Relaxed surfaces of LiBeP (P63mc)

Miller indices refer to the conventional cell with roughly a = 3.7 Å, c = 5.9 Å. A slab's termination, or an adsorbate's site, needn't be the most stable one. Unless it was free, the lattice is the bulk crystal's, which may come from another functional.

A (0001) slab (6 Be, 6 Li and 6 P atoms), relaxed in r2SCAN+rVV10 with the first 9 atoms held:
18
Lattice="3.7143 0 0 -1.8571 3.2167 0 0 0 30.9345" pbc="T T F"
P 0 2.144 11.26
Be 1.857 1.072 11.907
Li 0 0 13.029
P 1.857 1.072 14.26
Be 0 2.144 14.906
Li 0 0 16.028
P 0 2.144 17.259
Be 1.857 1.072 17.906
Li 0 0 19.028
Li 0 0 7.076
P 1.857 1.072 8.23
Be 0 2.144 8.836
Li 0 0 10.009
P 1.857 1.072 20.296
Be 0 2.144 20.908
Li 0 0 22.082
P 0 2.144 23.392
Be 1.857 1.072 23.618

A (10-10) slab (10 Be, 10 Li and 10 P atoms), relaxed in r2SCAN+rVV10:
30
Lattice="3.7143 0 0 0 5.9989 0 0 0 30.1433" pbc="T T F"
Li 0 1.186 7.116
P 1.857 2.205 8.155
Be 1.857 0.122 8.495
Be 0 2.985 9
P 0 5.239 9.054
Li 1.857 4.059 10.219
Li 1.857 1.286 10.454
Be 0 0.006 11.296
P 0 2.381 11.342
Be 1.857 3.028 12.41
P 1.857 5.365 12.365
Li 0 1.144 13.463
Li 0 4.141 13.463
Be 1.857 0.021 14.526
P 1.857 2.373 14.551
Be 0 3.021 15.617
P 0 5.373 15.592
Li 1.857 1.142 16.681
Li 1.857 4.144 16.681
Be 0 0.028 17.733
P 0 2.366 17.778
Be 1.857 3.005 18.847
P 1.857 5.381 18.801
Li 0 4.285 19.689
Li 0 1.06 19.925
P 1.857 2.239 21.089
Be 1.857 5.984 21.143
Be 0 3.122 21.648
P 0 5.204 21.988
Li 1.857 4.185 23.027

A (11-20) slab (12 Be, 12 Li and 12 P atoms), relaxed in r2SCAN+rVV10:
36
Lattice="5.9989 0 0 0 6.4333 0 0 0 23.3457" pbc="T T F"
Li 0.994 0.098 6.909
Li 3.994 6.335 6.909
P 5.257 2.124 7.017
P 2.258 4.309 7.017
Be 3.166 2.41 7.244
Be 0.167 4.023 7.244
P 2.337 1.057 8.805
Be 5.961 1.092 8.845
Be 2.961 5.341 8.845
P 5.337 5.376 8.805
Li 1.287 3.152 9.03
Li 4.287 3.281 9.03
Li 1.121 0.025 10.688
Be 3.029 2.149 10.737
Be 0.03 4.284 10.737
Li 4.121 6.408 10.688
P 5.368 2.132 10.782
P 2.369 4.302 10.782
Be 0.03 1.068 12.609
P 2.369 1.085 12.564
P 5.368 5.348 12.564
Be 3.029 5.366 12.609
Li 1.121 3.242 12.658
Li 4.121 3.191 12.658
Li 4.287 0.065 14.316
Li 1.287 6.369 14.316
Be 2.961 2.125 14.5
P 5.337 2.159 14.541
P 2.337 4.274 14.541
Be 5.961 4.309 14.5
Be 0.167 0.806 16.102
Be 3.166 5.627 16.102
P 2.258 1.093 16.328
P 5.257 5.341 16.328
Li 3.994 3.118 16.437
Li 0.994 3.315 16.437

A (21-30) slab (18 Be, 18 Li and 18 P atoms), relaxed in r2SCAN+rVV10:
54
Lattice="5.9989 0 0 0 9.827 0 0 0 25.002" pbc="T T F"
Li 1.107 0.014 6.825
P 2.224 7.748 7.322
Be 0.141 7.621 7.572
Li 0.994 3.847 7.935
P 5.242 5.733 7.864
Be 3.174 6.029 8.043
Li 4.007 3.575 8.096
Be 3.176 9.489 8.088
P 2.242 1.604 8.388
P 5.263 9.383 8.46
Be 0.158 1.425 8.744
Li 1.268 7.154 9.562
Li 4.186 7.529 9.585
P 2.307 4.941 9.778
Be 5.972 5.001 9.793
Be 2.974 2.802 10.129
P 5.297 2.804 10.103
Li 4.124 0.518 10.522
Li 1.322 0.612 10.578
P 2.309 8.405 11.317
Be 0.145 8.358 11.444
Be 2.999 6.335 11.479
P 5.331 6.375 11.491
Li 4.202 4.27 11.601
Li 1.082 4.229 11.804
Be 0.011 2.067 12.216
P 2.31 2.092 12.24
Be 3.011 0.039 12.786
P 5.309 0.014 12.762
Li 4.082 7.704 13.198
Li 1.202 7.662 13.401
Be 0 5.597 13.523
P 2.331 5.558 13.511
Be 3.145 3.575 13.558
P 5.309 3.528 13.685
Li 4.321 1.494 14.424
Li 1.125 1.587 14.48
P 2.298 9.129 14.899
Be 5.974 9.131 14.873
Be 2.973 6.932 15.209
P 5.306 6.992 15.224
Li 1.187 4.404 15.417
Li 4.268 4.778 15.44
Be 3.157 0.681 16.258
P 2.263 2.55 16.542
P 5.242 0.501 16.614
Be 0.176 2.444 16.914
Li 1.008 8.358 16.906
Be 0.174 5.903 16.959
P 2.243 6.199 17.138
Li 3.994 8.086 17.067
Be 3.14 4.312 17.43
P 5.223 4.185 17.68
Li 4.106 2.091 18.177
